Relaxed surfaces of K3HP2O6F2 (Cc)

Miller indices refer to the conventional cell with roughly a = 8.1 Å, b = 11.8 Å, c = 9.4 Å, beta = 111.7°. A slab's termination, or an adsorbate's site, needn't be the most stable one. Unless it was free, the lattice is the bulk crystal's, which may come from another functional.

A (10-1) slab (12 F, 6 H, 18 K, 36 O and 12 P atoms), relaxed in r2SCAN with the first 34 atoms held:
84
Lattice="9.5854 0 0 0 11.6063 0 0 0 26.159" pbc="T T F"
F 0.09 1.642 11.341
F 3.32 1.616 11.3
K 6.529 1.577 11.299
K 1.736 4.226 11.299
F 4.882 4.161 11.341
F 8.113 4.187 11.3
K 4.978 7.329 11.99
K 0.185 10.081 11.99
O 0.473 6.925 12.798
O 2.496 8.465 12.762
O 7.289 8.944 12.762
O 5.266 10.484 12.798
P 3.056 1.38 12.874
P 7.848 4.423 12.874
O 2.221 0.144 12.956
O 7.014 5.659 12.956
H 4.86 0.133 13.118
H 0.068 5.67 13.118
O 2.78 5.953 13.211
O 7.573 11.456 13.211
P 1.913 7.179 13.266
P 6.705 10.23 13.266
O 4.52 1.138 13.367
O 2.515 2.671 13.383
O 7.308 3.132 13.383
O 9.313 4.665 13.367
K 0.02 1.491 14.204
K 4.812 4.312 14.204
F 4.919 7.42 14.819
K 8.128 7.38 14.818
F 0.127 9.99 14.819
K 3.335 10.03 14.818
F 1.689 7.445 14.86
F 6.481 9.964 14.86
F 6.103 9.915 7.669
F 1.783 7.401 7.805
K 4.654 7.309 8.005
K 3.485 1.747 8.663
K 8.363 3.917 8.656
O 0.957 2.539 9.218
O 3.724 4.611 9.219
O 8.506 1.044 9.284
O 5.814 3.197 9.257
O 0.387 6.004 9.318
P 1.341 7.153 9.335
P 6.044 10.208 9.251
O 5.169 11.408 9.412
H 7.974 11.408 9.416
H 3.119 5.809 9.61
O 7.527 10.435 9.631
O 5.955 5.718 9.701
O 1.243 0.068 9.8
P 0.356 1.269 9.762
P 5.15 4.444 9.752
O 5.549 8.907 9.819
O 2.75 6.753 9.93
O 0.908 8.457 9.889
K 7.985 7.395 10.681
K 3.133 10.12 10.762
K 6.659 1.474 15.406
K 1.852 4.132 15.544
O 8.855 3.136 16.241
O 7.052 4.881 16.213
O 4.274 2.693 16.262
O 2.285 1.128 16.383
P 4.657 7.159 16.41
P 9.408 10.316 16.383
O 8.55 11.527 16.388
O 3.857 5.883 16.485
H 6.681 5.832 16.551
O 4.648 0.214 16.718
H 1.69 11.509 16.74
P 3.719 1.392 16.81
P 8.446 4.443 16.808
O 9.431 5.566 16.836
O 6.088 7.007 16.939
O 3.989 8.408 16.894
O 8.867 9.035 16.93
O 1.277 10.539 16.903
K 1.468 7.595 17.475
K 6.267 9.869 17.48
K 5.136 4.22 18.131
F 8.001 4.186 18.334
F 3.623 1.723 18.397

A (10-1) slab (12 F, 6 H, 18 K, 36 O and 12 P atoms), relaxed in r2SCAN with the first 46 atoms held:
84
Lattice="9.5854 0 0 0 11.6063 0 0 0 29.6775" pbc="T T F"
O 8.459 1.122 12.798
O 0.897 2.662 12.762
O 5.69 3.141 12.762
O 3.667 4.681 12.798
P 1.456 7.183 12.874
P 6.249 10.227 12.874
O 0.622 5.947 12.955
O 5.415 11.462 12.955
H 3.261 5.936 13.117
H 8.054 11.473 13.117
O 1.181 0.15 13.21
O 5.974 5.653 13.21
P 0.314 1.376 13.266
P 5.106 4.427 13.266
O 2.921 6.941 13.366
O 0.916 8.474 13.382
O 5.709 8.935 13.382
O 7.714 10.468 13.366
K 8.006 7.294 14.203
K 3.213 10.116 14.203
F 3.32 1.616 14.818
K 6.529 1.577 14.818
K 1.736 4.226 14.818
F 8.113 4.187 14.818
F 0.09 1.642 14.859
F 4.882 4.161 14.859
K 4.978 7.329 15.509
K 0.185 10.081 15.509
O 0.473 6.925 16.317
O 2.496 8.465 16.281
O 7.289 8.944 16.281
O 5.266 10.484 16.317
P 3.056 1.38 16.393
P 7.848 4.423 16.393
O 2.221 0.144 16.474
O 7.014 5.659 16.474
H 4.86 0.133 16.636
H 0.068 5.67 16.636
O 2.78 5.953 16.729
O 7.573 11.456 16.729
P 1.913 7.179 16.785
P 6.705 10.23 16.785
O 4.52 1.138 16.886
O 2.515 2.671 16.901
O 7.308 3.132 16.901
O 9.313 4.665 16.886
F 0.46 1.799 7.769
F 5.253 4.004 7.769
P 0.213 1.798 9.319
H 2.467 2.032 9.314
H 7.26 3.771 9.314
P 5.006 4.005 9.319
O 9.079 0.559 9.702
O 4.397 2.683 9.675
O 9.189 3.12 9.675
O 4.286 5.245 9.702
O 1.729 1.694 9.851
O 6.521 4.11 9.851
K 6.65 1.372 10.852
K 1.858 4.431 10.852
F 1.715 7.417 11.275
F 6.507 9.993 11.275
K 4.915 7.216 11.383
K 0.122 10.193 11.383
K 3.427 1.674 12.273
K 8.22 4.13 12.273
K 9.498 1.833 18.152
K 4.706 3.97 18.152
F 1.693 7.487 18.348
F 6.486 9.922 18.348
K 8.054 7.124 18.62
K 3.261 10.286 18.62
O 1.958 0.886 19.52
O 6.751 4.917 19.52
O 3.617 2.71 20.237
O 8.41 3.094 20.237
P 3.113 1.283 20.407
P 7.905 4.52 20.407
O 4.216 0.257 20.507
O 9.009 5.546 20.507
K 6.108 1.997 21.118
K 1.315 3.806 21.118
F 2.445 1.353 21.891
F 7.238 4.45 21.891

A (110) slab (8 F, 4 H, 12 K, 24 O and 8 P atoms), relaxed in r2SCAN with the first 18 atoms held:
56
Lattice="6.9727 0 0 -2.0874 9.2723 0 0 0 27.3537" pbc="T T F"
K 2.471 3.921 11.473
F -0.037 2.191 11.805
O 5.112 3.784 12.327
K -0.828 6.456 12.298
O 3.818 8.363 12.484
P 2.627 7.456 12.607
O 1.436 7.972 13.358
K 1.266 0.263 13.481
F 3.159 6.212 13.518
F 0.662 4.605 13.836
K 4.649 1.249 13.89
O 2.406 2.862 13.971
P 1.199 3.348 14.694
O 0.02 2.446 14.859
K 4.713 4.34 15.036
O -1.263 7.028 15.009
F 3.9 8.635 15.522
K 1.364 6.973 15.883
F 3.584 7.013 7.791
O 5.21 5.151 7.856
K 0.161 3.406 8.083
O 2.684 4.84 8.517
P 3.959 5.621 8.5
O 1.356 9.087 8.935
K 0.533 6.539 9.112
F 1.536 1.392 9.188
K 3.911 9.079 9.876
P 2.529 0.369 9.965
O 4.308 6.161 9.954
O 5.227 2.518 10.107
H 3.46 6.389 10.506
H 4.107 1.85 10.551
O -0.046 4.329 10.6
O -0.49 8.721 10.684
O 3.25 1.334 10.962
P 5.964 3.328 11.18
O 2.268 6.747 11.298
O 1.559 4.059 16.015
P 4.83 7.473 16.128
O 2.635 0.228 16.304
O 4.33 2.105 16.627
O 3.875 6.507 16.745
H 0.419 4.446 16.767
H -0.522 8.818 16.859
O -1.381 8.279 17.23
P 3.371 1.149 17.285
O -0.449 4.711 17.316
K -0.07 1.79 17.475
F 4.388 0.103 18.047
K 3.29 4.222 18.193
O 2.499 1.701 18.366
P -0.141 5.224 18.782
O 1.142 5.995 18.813
K 3.521 7.364 19.285
O 5.572 5.702 19.408
F 0.207 3.822 19.488

A (22-1) slab (16 F, 8 H, 24 K, 48 O and 16 P atoms), relaxed in r2SCAN with the first 47 atoms held:
112
Lattice="6.9727 0 0 0.1108 17.4542 0 0 0 27.9346" pbc="T T F"
O 6.017 15.998 11.642
O 2.406 2.596 11.729
K 1.364 7.116 12.095
K 1.37 14.145 12.129
P 4.826 15.189 12.073
K 4.649 1.055 12.212
P 1.199 3.303 12.238
K 4.713 4.352 12.215
P 4.831 7.666 12.16
P 1.187 10.827 12.156
K 4.669 11.481 12.235
K 1.377 17.443 12.17
H 6.406 9.209 12.26
O 3.635 15.934 12.597
O 0.02 2.514 12.705
O 5.617 8.803 12.892
O 3.889 6.973 13.081
F 2.161 9.973 13.147
O 0.338 11.648 13.084
O 1.582 4.442 13.239
F 5.357 14.339 13.359
H 0.698 4.86 13.721
F 2.86 12.941 14.214
O 6.558 5.366 14.309
F 6.099 17.307 14.397
O 4.224 2.861 14.471
O 0.935 15.622 14.473
O 2.497 1.006 14.674
O 1.131 7.302 14.859
O 4.604 11.354 14.945
K 3.458 5.449 15.346
P 6.913 6.493 15.289
K 3.563 15.874 15.312
P 3.274 2.13 15.372
K 3.464 8.746 15.387
K 6.847 9.813 15.429
K 6.912 13.11 15.432
P 7.029 16.424 15.377
H 1.52 0.513 15.477
K 6.756 2.784 15.452
P 3.397 12.061 15.455
O 5.722 7.238 15.814
O 2.218 11.272 15.922
O 0.732 0.106 16.109
O 2.425 2.952 16.301
O 6.087 15.73 16.298
F 4.249 1.277 16.364
F 5.698 12.882 7.69
F 1.731 17.069 7.991
O 2.292 5.226 8.132
O 6.873 2.754 8.214
O 3.633 15.503 8.318
O 5.045 1.007 8.351
O 3.882 7.236 8.522
O 0.402 11.24 8.506
K 6.453 5.311 8.697
K 2.482 2.702 8.822
K 6.217 15.898 8.809
P 2.653 6.45 8.911
P 6.143 11.967 8.909
H 4.265 0.619 8.956
P 5.902 2.076 9.101
K 6.103 8.655 9.113
K 2.567 9.713 9.099
K 2.726 13.164 9.089
P 2.682 16.365 9.089
O 1.45 7.325 9.277
O 4.916 11.188 9.293
O 3.224 0.115 9.78
O 5.058 2.901 10.024
O 6.481 13.066 9.989
O 1.699 15.626 9.968
F 6.771 1.113 10.073
F 3.062 5.831 10.397
H 5.636 13.49 10.442
F 0.644 4.193 11.027
O 4.475 14.037 11.13
F 3.909 8.572 11.201
O 5.729 6.871 11.278
O 2.15 11.554 11.27
O 0.406 9.706 11.462
O 3.78 13.212 16.461
F 0.465 5.629 16.598
H 2.947 13.584 16.993
F 5.026 4.169 17.577
F 1.373 8.506 17.63
O 6.497 11.554 17.648
O 3.163 6.781 17.744
O 1.808 14.112 17.698
O 4.744 9.718 17.9
O 3.353 16.041 18.318
K 2.022 0.994 18.399
K 5.673 17.394 18.382
O 6.629 2.54 18.471
K 1.896 4.435 18.497
K 5.79 7.299 18.51
K 5.663 14.075 18.489
P 2.262 7.596 18.627
P 5.494 10.887 18.557
K 2.023 11.409 18.724
P 2.107 15.247 18.68
P 5.39 3.283 18.838
H 3.786 9.164 18.768
O 0.901 16.077 19.039
O 4.162 2.575 19.278
O 4.618 11.805 19.348
O 3.049 8.704 19.39
O 1.295 6.86 19.481
F 6.43 10.112 19.629
O 5.775 4.475 19.844
F 2.508 14.467 20.014
H 5.263 4.445 20.658
